Relaxed point defects in IrSi (Pnma)

Each is one defect in a periodic cell, named by the atoms that it adds and removes. Nearby atoms may have rearranged, and its site needn't be the most stable one. Unless it was free, the lattice is the bulk crystal's, which may come from another functional.

One interstitial C atom (CIr32Si32), relaxed in PBEsol with the lattice free:
65
Lattice="5.5335 6.6202 6.2318 5.5016 6.6202 -6.2033 -5.5016 6.6203 6.2033" pbc="T T T"
Ir 5.534 7.347 -4.994
Si 4.513 9.016 -3.552
Si 4.497 5.791 -3.468
Ir 2.745 8.98 -1.879
Ir 2.739 5.791 -1.761
Ir 5.503 8.966 -1.263
Si 3.79 10.713 -0.508
Si 3.779 7.44 -0.379
Si 1.709 2.411 0.322
Si 1.709 9.171 0.322
Si 7.289 12.411 0.331
Si 1.657 5.791 0.439
Si 7.314 9.142 0.417
Si 1.844 12.411 0.362
Ir 5.547 10.821 1.198
Ir 0.032 10.855 1.209
Ir 5.547 14.001 1.198
Ir 0.015 4.082 1.271
Ir 0.015 7.5 1.271
Ir 5.541 7.599 1.306
Ir 2.778 3.922 1.845
Ir 2.778 7.66 1.845
Ir 2.785 10.693 1.802
Ir 8.308 10.847 1.815
Ir 8.308 13.975 1.815
Ir 2.785 14.129 1.802
C 2.902 5.791 2.311
Si -0.964 5.791 2.63
Si -0.989 9.186 2.651
Si 4.557 9.218 2.725
Si 4.49 12.411 2.674
Si 4.557 15.604 2.725
Si 0.934 4.023 3.546
Si 0.934 7.559 3.546
Si 1.031 10.806 3.474
Si 6.542 10.823 3.464
Si 1.031 14.016 3.474
Si 6.542 13.999 3.464
Ir -2.692 5.791 4.34
Ir 2.866 5.791 4.32
Ir -2.756 9.222 4.324
Ir 2.759 9.16 4.385
Ir 2.74 12.411 4.358
Ir 2.759 15.662 4.385
Ir 0.077 5.791 4.845
Ir 0.002 9.236 4.94
Ir 5.51 9.24 4.942
Ir 5.483 12.411 4.942
Ir 5.51 15.582 4.942
Ir -0.001 12.411 5.006
Si -1.712 7.489 5.695
Si 3.82 7.481 5.75
Si -1.723 10.762 5.824
Si 3.743 10.789 5.843
Si 3.743 14.033 5.843
Si 3.82 17.341 5.75
Si 1.812 9.06 6.621
Si 1.746 12.411 6.699
Ir 0.04 10.603 7.509
Ir 2.797 10.723 8.069
Ir 2.797 14.1 8.069
Si -0.61 12.411 8.852
Si 1.068 10.66 9.785
Si 1.068 14.162 9.785
Ir 0.086 12.411 11.106
